Relaxed structures: P4/nmm BiOI(001) on Fd-3m ZnAl2O4(100)

2 cells of BiOI(001) on 1 of ZnAl2O4(100), with [1-10] along [011]; the film is strained by +0.9% and +0.9% in the plane and +0.9% along its normal. The learned potential PET-MAD placed the film on the substrate, for up to three pairs of terminations. DFT then relaxed up to 6 Å on each side of the interface, with the rest of the substrate held and the rest of the film rigid, and the same atoms of each slab alone.

The interface (18 Al, 8 Bi, 8 I, 44 O and 9 Zn atoms), relaxed in r2SCAN+rVV10:
87
Lattice="5.7 0 0 0 5.7 0 0 0 50.4" pbc="T T F"
O 1.222 3.282 7.283
O 4.199 5.044 7.774
Al 5.586 4.091 7.863
Zn 2.373 2.898 8.67
Al 4.188 5.674 9.496
O 5.65 1.139 9.577
O 0.074 4.367 9.638
O 2.756 1.27 9.703
Al 1.321 0.015 9.923
O 2.735 4.435 9.864
Zn 5.686 2.701 10.705
O 4.08 0.008 11.566
O 1.575 0.033 11.711
Al 2.866 1.433 11.729
Al 2.852 4.278 11.729
O 1.579 2.838 11.837
O 4.114 2.848 11.829
Zn 5.621 0 12.743
O 2.85 1.587 13.628
O 2.85 4.113 13.628
Al 1.425 2.85 13.742
Al 4.275 2.85 13.742
O 0 1.587 13.857
O 0 4.113 13.857
Zn 2.85 0 14.75
O 1.263 2.85 15.643
O 4.437 2.85 15.643
Al 0 1.425 15.757
Al 0 4.275 15.757
O 1.263 0 15.872
O 4.437 0 15.872
Zn 2.85 2.85 16.765
O 0 1.263 17.658
O 0 4.437 17.658
Al 1.425 0 17.773
Al 4.275 0 17.773
O 2.85 1.263 17.887
O 2.85 4.437 17.887
Zn 0 2.85 18.78
O 1.587 0 19.673
O 4.113 0 19.673
Al 2.85 1.425 19.788
Al 2.85 4.275 19.788
O 1.587 2.85 19.902
O 4.113 2.85 19.902
Zn 0 5.623 20.793
O 2.858 1.579 21.693
O 2.852 4.112 21.702
O 5.689 1.578 21.823
Al 1.428 2.854 21.81
Al 4.272 2.86 21.801
O 0 4.078 21.969
Zn 2.951 5.684 22.834
Al 5.69 1.322 23.613
O 1.269 2.738 23.697
O 4.426 2.756 23.781
O 1.314 0.052 23.949
O 4.539 5.675 23.897
Al 5.673 4.204 24.018
Zn 2.844 2.306 24.82
O 0.416 4.245 25.766
Al 1.548 5.524 25.752
O 2.577 1.106 26.193
I 5.588 1.26 27.79
I 2.944 4.014 27.769
Bi 2.838 1.199 29.496
Bi 0.008 4.068 29.554
O 1.418 2.642 30.739
O 4.265 2.639 30.72
O 1.421 5.481 30.745
O 4.265 5.485 30.733
Bi 5.694 1.216 31.938
Bi 2.844 4.066 31.938
I 2.843 1.204 33.775
I 5.693 4.054 33.775
I 5.694 1.208 37.005
I 2.844 4.058 37.005
Bi 2.837 1.21 38.838
Bi 5.686 4.061 38.838
O 1.415 2.631 40.044
O 4.265 2.632 40.042
O 1.415 5.482 40.042
O 4.265 5.481 40.044
Bi 5.691 1.214 41.245
Bi 2.841 4.064 41.245
I 2.842 1.198 43.09
I 5.692 4.048 43.09

The strained slab of P4/nmm BiOI(001) alone (8 Bi, 8 I and 8 O atoms), relaxed in r2SCAN+rVV10:
24
Lattice="5.7 0 0 0 5.7 0 0 0 28.8" pbc="T T F"
I 2.853 1.636 6.697
I 0.003 4.486 6.697
Bi 5.696 1.646 8.543
Bi 2.846 4.496 8.543
O 1.422 0.215 9.747
O 4.273 0.216 9.744
O 1.423 3.066 9.744
O 4.272 3.065 9.747
Bi 2.846 1.647 10.951
Bi 5.697 4.497 10.951
I 5.696 1.636 12.787
I 2.845 4.486 12.787
I 2.846 1.639 16.017
I 5.696 4.489 16.017
Bi 5.689 1.642 17.85
Bi 2.839 4.492 17.85
O 1.417 0.213 19.057
O 4.267 0.213 19.054
O 1.417 3.063 19.054
O 4.267 3.063 19.057
Bi 2.843 1.646 20.257
Bi 5.693 4.496 20.257
I 5.694 1.63 22.103
I 2.844 4.48 22.103

The interface (18 Al, 8 Bi, 8 I, 44 O and 9 Zn atoms), relaxed in r2SCAN+rVV10:
87
Lattice="5.7 0 0 0 5.7 0 0 0 50.4" pbc="T T F"
O 1.256 3.025 7.311
O 4.094 4.468 7.82
Al 5.627 3.745 7.986
Zn 2.728 3.066 8.452
O 5.605 1.133 9.489
Al 4.187 5.598 9.548
O 2.794 1.261 9.632
O 0.087 4.39 9.645
Al 1.339 0.063 9.859
O 2.712 4.457 9.876
Zn 5.699 2.673 10.695
O 4.083 0.008 11.552
O 1.557 0.072 11.663
Al 2.865 1.448 11.677
Al 2.824 4.29 11.714
O 1.567 2.847 11.822
O 4.112 2.855 11.803
Zn 5.629 0.003 12.723
O 2.85 1.587 13.604
O 2.85 4.113 13.604
Al 1.425 2.85 13.718
Al 4.275 2.85 13.718
O 0 1.587 13.833
O 0 4.113 13.833
Zn 2.85 0 14.726
O 1.263 2.85 15.619
O 4.437 2.85 15.619
Al 0 1.425 15.734
Al 0 4.275 15.734
O 1.263 0 15.848
O 4.437 0 15.848
Zn 2.85 2.85 16.741
O 0 1.263 17.634
O 0 4.437 17.634
Al 1.425 0 17.749
Al 4.275 0 17.749
O 2.85 1.263 17.863
O 2.85 4.437 17.863
Zn 0 2.85 18.756
O 1.587 0 19.65
O 4.113 0 19.65
Al 2.85 1.425 19.764
Al 2.85 4.275 19.764
O 1.587 2.85 19.879
O 4.113 2.85 19.879
Zn 0 0.078 20.77
O 2.852 1.588 21.678
O 2.858 4.121 21.669
Al 1.428 2.846 21.787
Al 4.272 2.84 21.777
O 5.689 4.122 21.799
O 0 1.622 21.945
Zn 2.951 0.016 22.81
Al 5.69 4.379 23.59
O 1.269 2.961 23.674
O 4.425 2.944 23.758
O 4.539 0.025 23.873
O 1.314 5.648 23.925
Al 5.672 1.496 23.994
Zn 2.843 3.394 24.796
Al 1.548 0.177 25.728
O 0.416 1.456 25.742
O 2.577 4.595 26.17
I 2.944 1.687 27.742
I 5.588 4.44 27.762
Bi 0.009 1.636 29.527
Bi 2.839 4.505 29.469
O 1.42 0.22 30.718
O 4.265 0.217 30.706
O 1.419 3.06 30.711
O 4.265 3.062 30.693
Bi 2.844 1.646 31.911
Bi 5.694 4.496 31.911
I 5.693 1.635 33.747
I 2.843 4.485 33.747
I 2.844 1.638 36.978
I 5.694 4.488 36.978
Bi 5.686 1.641 38.811
Bi 2.837 4.491 38.811
O 1.415 0.212 40.017
O 4.265 0.212 40.014
O 1.415 3.062 40.014
O 4.265 3.062 40.017
Bi 2.841 1.644 41.218
Bi 5.691 4.494 41.218
I 5.692 1.629 43.063
I 2.842 4.479 43.063
